Relaxed structures from a DFT study of Cl on O's site in amorphous In-Ga-Zn oxide (In:Ga:Zn = 5:1:3)

They can include metastable forms and reference structures, such as a clean host or a free molecule. Learned potentials proposed many of the starting structures, and made any amorphous part.

A periodic cell (ClGa8In40O95Zn24, charge +1), relaxed in r2SCAN:
168
Lattice="12.9606 0 0 0 12.9606 0 0 0 12.9606" pbc="T T T"
O 10.425 2.356 0.048
In 6.58 4.015 0.438
O 2.088 4.723 0.416
In 2.326 6.89 0.38
Zn 8.05 11.707 0.374
In 11.491 0.641 0.626
Zn 11.199 4.022 0.707
O 9.111 9.952 0.671
O 4.568 10.307 0.66
O 4.758 5.045 0.841
O 6.717 7.662 0.787
O 0.523 0.893 0.902
Ga 3.655 3.495 0.873
O 10.495 5.837 1.025
O 9.866 12.423 1.202
O 6.512 12.701 1.221
O 5.338 2.447 1.322
Ga 10.819 10.682 1.285
Zn 0.841 11.822 1.404
O 11.82 8.993 1.518
O 2.805 12.579 1.6
O 0.7 6.709 1.712
Zn 3.064 9.491 1.713
Zn 11.742 7.037 1.96
O 3.541 7.502 2.037
O 12.411 3.621 2.12
O 7.296 4.909 2.249
Zn 1.875 1.313 2.285
In 1.127 4.704 2.293
In 5.444 6.387 2.284
In 7.807 8.75 2.294
Zn 5.48 11.263 2.257
O 2.751 3.082 2.49
Zn 9.206 5.512 2.476
O 1.515 10.345 2.604
Zn 9.331 0.555 2.682
O 12.087 11.416 2.659
In 6.016 1.168 2.826
O 11.163 1.285 2.971
O 7.99 1.753 3.301
Cl 9.727 10.037 3.324
O 4.059 10.179 3.326
O 8.855 7.179 3.42
O 6.891 10.397 3.41
In 12.827 9.393 3.49
Ga 11.558 2.973 3.605
O 6.244 7.748 3.639
Zn 7.326 3.63 3.708
In 2.813 11.857 3.703
O 10.087 4.123 3.792
O 4.965 12.687 3.78
O 1.178 0.446 3.919
In 2.707 7.136 3.925
O 11.749 7.441 3.908
O 4.441 5.66 4.116
O 1.663 5.343 4.156
In 3.905 3.663 4.297
In 11.726 12.609 4.272
O 5.714 2.648 4.404
O 9.579 12.578 4.527
In 5.306 9.344 4.697
O 1.185 8.241 4.821
In 10.122 8.172 4.994
O 12.682 2.89 5.071
In 7.468 6.815 5.131
In 8.185 11.051 5.099
Zn 8.506 1.089 5.171
O 7.485 4.704 5.344
O 11.582 9.805 5.292
O 2.398 2.871 5.436
Ga 0.898 1.45 5.47
O 3.833 8.049 5.522
Zn 12.751 7.062 5.606
O 8.139 8.932 5.556
O 3.132 12.19 5.725
In 9.607 4.464 5.762
In 5.145 12.573 5.922
In 1.086 4.452 5.956
O 7.273 12.749 6.001
O 12.43 0.204 6.099
O 9.425 6.584 6.218
O 8.646 2.516 6.347
O 12.217 5.397 6.376
In 4.444 6.145 6.413
O 5.645 10.474 6.439
O 4.595 4.078 6.604
In 6.46 3.072 6.673
O 1.198 10.48 6.664
O 2.335 6.211 6.83
O 6.245 7.09 6.815
In 2.136 8.566 6.797
Ga 12.441 9.936 6.894
O 5.124 1.36 7.138
O 1.713 1.311 7.174
Zn 3.445 2.444 7.152
Zn 7.24 9.419 7.227
O 12.939 8.185 7.402
O 8.705 10.765 7.375
In 1.915 12.191 7.475
O 9.942 4.359 7.795
Zn 7.96 12.486 7.907
Zn 11.616 12.921 7.871
O 11.535 10.938 8.112
O 1.108 4.059 8.188
In 11.986 4.527 8.303
In 9.293 2.408 8.42
In 9.53 6.468 8.37
O 3.196 8.982 8.518
O 9.701 0.337 8.566
O 10.338 8.383 8.563
Ga 9.931 10.164 8.611
O 3.636 12.053 8.592
O 7.154 2.798 8.677
In 4.785 10.351 8.711
O 11.807 2.498 8.878
In 2.285 5.74 8.88
O 6.485 9.162 8.938
O 4.396 6.194 9.043
In 6.262 7.126 8.957
O 6.411 12.204 9.022
O 0.391 12.872 8.994
In 1.048 1.993 9.055
In 4.846 0.661 9.22
O 3.333 2.147 9.24
O 7.811 5.8 9.256
In 12.32 8.016 9.508
O 11.249 6.031 9.573
O 1.263 7.202 9.896
In 7.398 3.987 10.398
O 9.759 10.642 10.36
O 9.385 2.912 10.472
In 2.422 8.853 10.537
O 0.442 9.838 10.505
Zn 9.83 12.562 10.499
O 2.705 4.85 10.732
Zn 3.806 3.185 10.782
In 0.036 11.878 10.816
Ga 4.439 5.916 10.949
O 4.111 10.127 10.873
Zn 6.782 11.877 10.886
In 11.461 2.566 10.994
O 0.699 2.474 11.083
O 5.392 4.341 11.125
O 6.092 7.191 11.128
O 11.469 0.388 11.319
O 5.067 0.018 11.364
O 9.068 7.582 11.598
O 11.907 7.813 11.584
Zn 1.067 4.324 11.729
Zn 8.905 9.521 11.679
O 1.847 12.416 11.703
O 8.325 12.866 11.688
In 10.674 6.218 11.77
O 3.662 7.362 11.808
O 12.006 4.511 11.886
O 7.046 10.278 11.914
Zn 8.791 1.753 12.057
O 7.035 2.459 12.097
O 8.003 5.069 12.236
Ga 7.549 6.833 12.22
In 5.403 8.978 12.163
Zn 1.706 1.287 12.323
In 3.645 11.723 12.363
O 3.349 2.309 12.462
In 12.883 9.218 12.643
Zn 5.765 1.115 12.789
O 1.943 8.975 12.872
O 12.255 11.241 12.956

A periodic cell (ClGa8In40O95Zn24, charge +1), relaxed in HSE06:
168
Lattice="12.9606 0 0 0 12.9606 0 0 0 12.9606" pbc="T T T"
O 10.464 2.332 0.01
O 12.259 11.252 0.015
In 6.564 4.013 0.439
O 2.09 4.737 0.422
In 2.337 6.896 0.395
Zn 8.068 11.721 0.376
In 11.498 0.585 0.524
O 4.535 10.331 0.61
Zn 11.233 3.998 0.702
O 9.12 9.977 0.68
O 6.722 7.669 0.798
O 0.488 0.917 0.911
Ga 3.649 3.491 0.885
O 4.757 5.036 0.871
O 10.51 5.821 1.023
O 9.893 12.44 1.214
O 6.513 12.705 1.217
O 5.333 2.442 1.315
Ga 10.828 10.686 1.304
O 11.83 9 1.512
Zn 0.84 11.832 1.458
O 0.715 6.709 1.713
Zn 3.053 9.514 1.703
O 2.735 12.62 1.721
Zn 11.756 7.038 1.958
O 3.54 7.511 2.05
O 12.407 3.669 2.162
O 7.291 4.905 2.24
Zn 5.473 11.279 2.243
Zn 1.81 1.332 2.344
In 1.136 4.718 2.295
In 5.437 6.384 2.294
In 7.8 8.739 2.308
O 2.737 3.096 2.498
Zn 9.206 5.511 2.474
O 1.506 10.322 2.639
Zn 9.364 0.597 2.684
O 12.08 11.406 2.702
In 6.011 1.175 2.816
O 11.158 1.334 3.026
O 7.973 1.754 3.299
Cl 9.735 10.013 3.323
O 4.071 10.206 3.302
O 8.838 7.176 3.423
O 6.896 10.379 3.392
In 12.809 9.395 3.506
Ga 11.561 3.014 3.642
O 6.232 7.736 3.649
Zn 7.294 3.634 3.705
In 2.805 11.863 3.721
O 10.08 4.144 3.825
O 4.993 12.694 3.781
In 2.69 7.145 3.918
O 11.742 7.441 3.905
O 1.123 0.462 3.977
O 4.424 5.65 4.114
O 1.663 5.356 4.155
In 3.889 3.659 4.293
In 11.735 12.665 4.265
O 5.686 2.654 4.385
O 9.581 12.572 4.515
In 5.292 9.347 4.668
O 1.182 8.245 4.824
In 10.111 8.148 4.987
O 12.681 2.933 5.109
In 7.46 6.824 5.139
In 8.204 11.039 5.068
Zn 8.485 1.075 5.158
O 7.457 4.716 5.339
O 11.572 9.738 5.32
Ga 0.86 1.478 5.51
O 2.397 2.894 5.455
O 3.823 8.057 5.496
O 8.138 8.93 5.54
Zn 12.746 7.086 5.612
O 3.154 12.187 5.723
In 9.542 4.454 5.768
In 5.163 12.568 5.899
In 1.107 4.48 5.965
O 7.281 12.707 5.984
O 12.386 0.242 6.112
O 9.414 6.577 6.226
O 8.589 2.507 6.348
O 12.269 5.431 6.415
In 4.443 6.143 6.364
O 5.618 10.462 6.416
O 4.605 4.085 6.613
In 6.444 3.078 6.683
O 1.193 10.496 6.659
O 2.365 6.213 6.835
O 6.229 7.063 6.811
In 2.131 8.574 6.781
Ga 12.444 9.939 6.904
O 5.135 1.346 7.126
O 1.718 1.307 7.179
Zn 3.453 2.446 7.154
Zn 7.227 9.439 7.206
O 0.002 8.205 7.425
O 8.716 10.74 7.368
In 1.932 12.195 7.462
O 9.961 4.336 7.771
Zn 7.972 12.463 7.888
Zn 11.614 12.918 7.879
O 11.53 10.934 8.118
O 1.127 4.062 8.194
In 12.002 4.519 8.291
In 9.258 2.418 8.417
In 9.55 6.451 8.37
O 3.162 8.978 8.505
O 9.691 0.36 8.557
O 10.354 8.361 8.577
Ga 9.936 10.138 8.607
O 3.63 12.023 8.605
O 7.152 2.846 8.68
In 4.76 10.313 8.669
O 11.843 2.511 8.888
In 2.304 5.739 8.875
In 6.26 7.112 8.95
O 6.451 9.141 8.9
O 6.421 12.207 9.008
O 0.421 12.868 8.989
In 1.061 1.996 9.057
O 4.398 6.21 9.071
In 4.847 0.631 9.191
O 3.357 2.123 9.242
O 7.828 5.82 9.26
In 12.331 7.989 9.503
O 11.257 6.011 9.567
O 1.268 7.184 9.889
O 9.716 10.631 10.34
In 7.394 4.006 10.406
O 9.392 2.918 10.456
In 2.416 8.816 10.531
O 0.459 9.842 10.519
Zn 9.833 12.547 10.476
O 2.711 4.847 10.722
Zn 3.806 3.183 10.783
O 4.117 10.072 10.832
In 0.083 11.876 10.795
Zn 6.814 11.869 10.864
In 11.471 2.571 10.975
Ga 4.439 5.915 10.955
O 0.705 2.455 11.082
O 5.393 4.346 11.131
O 6.103 7.203 11.132
O 5.079 0.018 11.338
O 11.494 0.363 11.269
O 9.09 7.567 11.648
O 11.929 7.819 11.574
Zn 1.084 4.306 11.73
Zn 8.907 9.513 11.695
O 1.86 12.403 11.744
O 8.345 12.869 11.685
In 10.708 6.227 11.784
O 3.669 7.352 11.825
O 12.009 4.507 11.879
O 7.038 10.272 11.911
Zn 8.796 1.768 12.034
O 7.041 2.467 12.106
O 7.969 5.066 12.239
Ga 7.551 6.833 12.228
In 5.412 8.971 12.159
In 3.676 11.67 12.218
Zn 1.708 1.282 12.358
O 3.338 2.322 12.469
In 12.882 9.232 12.64
Zn 5.78 1.106 12.782
O 1.929 8.954 12.859

A periodic cell (ClGa8In40O95Zn24, charge -1), relaxed in r2SCAN:
168
Lattice="12.9606 0 0 0 12.9606 0 0 0 12.9606" pbc="T T T"
O 10.551 2.447 0.013
Zn 8.011 11.805 0.303
In 6.534 4.054 0.421
In 2.47 6.79 0.4
O 9.393 10.42 0.37
O 1.977 4.675 0.484
Zn 11.251 4.146 0.642
O 4.601 10.312 0.632
O 4.662 5.099 0.81
O 0.64 0.922 0.881
Ga 3.593 3.512 0.855
O 6.77 7.679 0.864
O 10.513 5.87 1.032
Ga 10.834 11.312 1.029
O 9.93 0.018 1.103
Zn 0.992 11.909 1.054
O 6.499 12.723 1.186
O 5.303 2.491 1.291
In 11.684 1.282 1.351
Zn 3.047 9.525 1.615
O 2.999 12.671 1.554
O 11.993 8.707 1.716
O 1.023 6.736 1.923
O 12.419 3.344 1.982
O 3.637 7.568 2.028
Zn 11.942 6.828 2.119
O 7.235 4.916 2.243
Zn 5.467 11.26 2.241
Zn 1.983 1.301 2.278
In 5.417 6.369 2.322
O 1.507 10.538 2.421
O 2.734 3.083 2.485
In 1.046 4.647 2.455
Zn 9.184 5.483 2.473
In 7.689 8.637 2.536
O 11.989 11.736 2.465
Zn 9.29 0.718 2.742
In 5.925 1.185 2.791
Cl 9.748 9.891 3.104
O 7.864 1.792 3.341
In 12.787 9.735 3.348
O 3.971 10.188 3.285
O 11.07 1.538 3.352
O 6.834 10.381 3.418
O 8.771 7.055 3.53
O 12.212 5.471 3.556
Ga 11.574 3.447 3.708
Zn 7.129 3.658 3.726
In 2.34 7.303 3.674
O 6.139 7.761 3.731
In 2.807 11.922 3.654
O 4.989 12.635 3.748
O 9.829 4.102 3.84
O 1.2 0.511 3.912
O 2.091 5.277 4.193
O 4.79 5.52 4.152
In 3.831 3.693 4.268
O 5.578 2.579 4.409
O 9.493 12.564 4.444
In 11.65 12.61 4.381
O 0.721 8.185 4.619
In 5.113 9.326 4.72
O 11.848 10.536 5.034
In 8.232 10.976 4.993
O 12.767 3.075 5.072
Zn 12.299 6.815 5.092
In 10.068 8.02 5.133
Zn 8.387 1.06 5.166
In 7.318 6.738 5.195
O 3.525 8.031 5.33
O 7.304 4.625 5.423
Ga 0.884 1.546 5.459
O 2.381 2.9 5.473
O 8.1 8.879 5.507
O 3.15 12.246 5.677
In 9.386 4.38 5.829
In 5.153 12.56 5.893
In 1.128 4.574 5.982
O 7.247 12.64 5.955
O 12.4 0.415 6.129
In 4.313 6.142 6.184
O 8.514 2.446 6.404
O 9.132 6.453 6.352
O 5.527 10.416 6.449
O 12.306 5.512 6.517
O 1.308 10.462 6.555
O 4.524 4.115 6.717
Ga 12.485 10.056 6.702
In 6.367 3.087 6.752
O 6.016 7.169 6.776
In 1.975 8.453 6.828
O 2.321 6.24 6.911
O 5.119 1.344 7.128
O 1.747 1.3 7.165
Zn 3.427 2.452 7.151
Zn 7.191 9.425 7.172
O 8.703 10.72 7.25
O 12.879 8.377 7.429
In 1.95 12.18 7.43
O 9.96 4.277 7.81
Zn 7.984 12.435 7.84
Zn 11.66 0.03 7.902
O 11.519 10.987 7.95
O 1.154 4.054 8.24
In 12.007 4.501 8.324
In 9.521 6.428 8.416
O 9.677 0.329 8.482
In 9.243 2.369 8.454
O 3.156 8.913 8.505
Ga 9.959 10.15 8.477
O 10.298 8.361 8.585
O 3.65 12.039 8.59
In 4.729 10.289 8.666
O 7.097 2.77 8.76
O 11.862 2.461 8.873
In 2.344 5.706 8.947
In 6.225 7.09 8.914
O 6.464 9.13 8.901
In 1.076 1.973 9.032
O 6.432 12.165 8.958
O 0.486 12.819 8.977
In 4.893 0.646 9.184
O 4.419 6.146 9.171
O 3.373 2.126 9.261
O 7.772 5.761 9.259
In 12.331 8.072 9.472
O 11.238 6.027 9.578
O 1.248 7.165 9.891
O 9.652 10.673 10.183
Zn 9.828 12.562 10.438
O 9.419 2.878 10.492
In 7.464 3.96 10.464
In 2.396 8.826 10.55
O 0.466 9.815 10.478
Zn 3.846 3.187 10.773
O 2.755 4.851 10.832
In 0.037 11.837 10.796
Zn 6.839 11.818 10.794
O 4.103 10.122 10.857
In 11.511 2.465 10.997
Ga 4.521 5.904 11.03
O 11.486 0.326 11.081
O 0.74 2.458 11.066
O 5.451 4.304 11.224
O 6.151 7.191 11.158
O 5.125 0.043 11.323
O 11.908 7.843 11.56
Zn 8.984 9.576 11.606
O 8.299 12.899 11.598
Zn 1.07 4.32 11.728
In 10.695 6.242 11.744
O 9.104 7.638 11.664
O 12.05 4.541 11.824
O 3.724 7.378 11.822
O 7.072 10.264 11.905
O 1.816 12.319 11.886
In 5.423 8.981 12.131
Zn 8.918 1.69 12.171
O 7.167 2.465 12.201
Zn 1.75 1.285 12.257
O 8.029 5.105 12.276
Ga 7.595 6.876 12.28
In 3.742 11.762 12.332
O 3.369 2.308 12.442
Zn 5.828 1.149 12.751
In 12.847 9.123 12.781
O 1.928 8.873 12.88
O 12.354 11.155 12.858

A periodic cell (ClGa8In40O95Zn24, charge -1), relaxed in HSE06:
168
Lattice="12.9606 0 0 0 12.9606 0 0 0 12.9606" pbc="T T T"
O 9.442 10.464 0.332
Zn 8.028 11.813 0.288
In 6.513 4.044 0.424
In 2.476 6.797 0.419
O 1.977 4.698 0.486
Zn 11.272 4.152 0.62
O 4.559 10.341 0.573
O 4.661 5.085 0.836
O 0.617 0.938 0.9
Ga 3.584 3.51 0.867
O 6.768 7.678 0.879
O 10.514 5.864 1.027
Ga 10.867 11.347 1.02
O 9.96 0.043 1.117
Zn 1.024 11.927 1.11
O 6.506 12.719 1.188
O 5.295 2.475 1.282
In 11.678 1.319 1.362
Zn 3.043 9.541 1.61
O 12.007 8.705 1.721
O 2.919 12.714 1.697
O 1.028 6.737 1.932
O 12.418 3.368 1.992
O 3.633 7.57 2.045
Zn 11.935 6.826 2.123
O 7.22 4.902 2.239
Zn 5.457 11.274 2.228
In 5.404 6.354 2.337
Zn 1.911 1.327 2.36
O 2.71 3.103 2.49
In 1.043 4.665 2.456
Zn 9.174 5.47 2.473
O 1.506 10.505 2.461
O 11.989 11.718 2.485
In 7.668 8.609 2.563
Zn 9.305 0.726 2.762
In 5.917 1.187 2.783
Cl 9.727 9.877 3.063
O 7.85 1.783 3.346
O 3.993 10.212 3.263
O 11.082 1.554 3.356
In 12.773 9.729 3.359
O 6.829 10.357 3.407
O 8.749 7.039 3.535
O 12.216 5.475 3.564
Ga 11.582 3.472 3.722
Zn 7.099 3.654 3.729
In 2.329 7.297 3.678
O 6.124 7.736 3.75
In 2.8 11.923 3.681
O 5.02 12.64 3.756
O 9.837 4.11 3.862
O 1.138 0.505 3.98
O 2.073 5.281 4.197
O 4.757 5.506 4.15
In 3.806 3.686 4.267
O 5.544 2.584 4.379
O 9.504 12.559 4.441
In 11.666 12.619 4.383
O 0.731 8.189 4.63
In 5.1 9.323 4.692
O 11.858 10.547 5.04
In 8.247 10.964 4.956
O 12.756 3.099 5.098
Zn 12.303 6.819 5.11
In 10.055 8.005 5.107
Zn 8.37 1.049 5.165
In 7.319 6.737 5.213
O 3.52 8.034 5.317
O 7.288 4.627 5.423
Ga 0.837 1.56 5.5
O 2.373 2.91 5.49
O 8.101 8.874 5.486
O 3.173 12.239 5.686
In 9.352 4.368 5.832
In 5.173 12.556 5.873
O 7.256 12.602 5.936
In 1.14 4.582 5.991
O 12.343 0.446 6.148
In 4.313 6.137 6.166
O 8.475 2.442 6.408
O 9.128 6.442 6.357
O 5.506 10.4 6.425
O 12.357 5.538 6.554
O 1.309 10.479 6.576
O 4.53 4.117 6.728
Ga 12.487 10.079 6.71
In 6.358 3.101 6.77
O 6.012 7.129 6.783
In 1.958 8.454 6.799
O 2.342 6.243 6.908
O 5.134 1.334 7.118
Zn 7.186 9.446 7.148
O 1.74 1.296 7.172
Zn 3.433 2.447 7.152
O 8.719 10.702 7.22
O 12.88 8.401 7.43
In 1.971 12.186 7.437
O 9.982 4.259 7.785
Zn 8.01 12.421 7.818
Zn 11.66 0.029 7.924
O 11.512 10.984 7.969
O 1.17 4.056 8.247
In 12.021 4.502 8.322
In 9.541 6.422 8.407
O 9.671 0.357 8.479
In 9.219 2.384 8.454
O 3.117 8.892 8.484
Ga 9.952 10.136 8.469
O 10.304 8.355 8.606
In 4.697 10.23 8.605
O 3.657 11.998 8.605
O 7.109 2.832 8.759
O 11.898 2.483 8.892
In 2.352 5.711 8.935
In 6.233 7.079 8.915
O 6.436 9.113 8.861
O 6.458 12.182 8.939
In 1.088 1.975 9.041
O 0.519 12.819 8.989
In 4.898 0.611 9.159
O 4.418 6.172 9.182
O 3.396 2.094 9.261
O 7.799 5.79 9.276
In 12.341 8.078 9.459
O 11.244 6.025 9.569
O 1.239 7.149 9.88
O 9.541 10.68 10.142
Zn 9.838 12.55 10.431
O 9.425 2.888 10.481
In 7.465 3.982 10.476
In 2.382 8.787 10.537
O 0.493 9.827 10.469
Zn 3.846 3.182 10.768
O 2.758 4.848 10.809
O 4.112 10.048 10.803
In 0.083 11.842 10.808
Zn 6.897 11.793 10.753
O 11.506 0.306 11.041
In 11.522 2.451 10.987
Ga 4.514 5.901 11.028
O 0.744 2.444 11.073
O 5.449 4.313 11.218
O 6.159 7.204 11.166
O 5.136 0.036 11.294
O 11.91 7.885 11.543
Zn 8.992 9.566 11.613
O 8.311 12.911 11.596
Zn 1.084 4.31 11.726
In 10.733 6.269 11.738
O 9.117 7.622 11.705
O 12.057 4.559 11.81
O 3.727 7.362 11.839
O 7.065 10.258 11.912
O 1.854 12.325 11.909
Zn 8.918 1.714 12.147
In 5.431 8.97 12.133
In 3.764 11.687 12.15
O 7.162 2.473 12.201
Zn 1.754 1.29 12.301
O 7.989 5.101 12.288
Ga 7.593 6.872 12.293
O 3.357 2.332 12.445
Zn 5.849 1.123 12.744
In 12.85 9.131 12.795
O 10.576 2.449 12.946
O 1.917 8.848 12.866
O 12.4 11.163 12.87
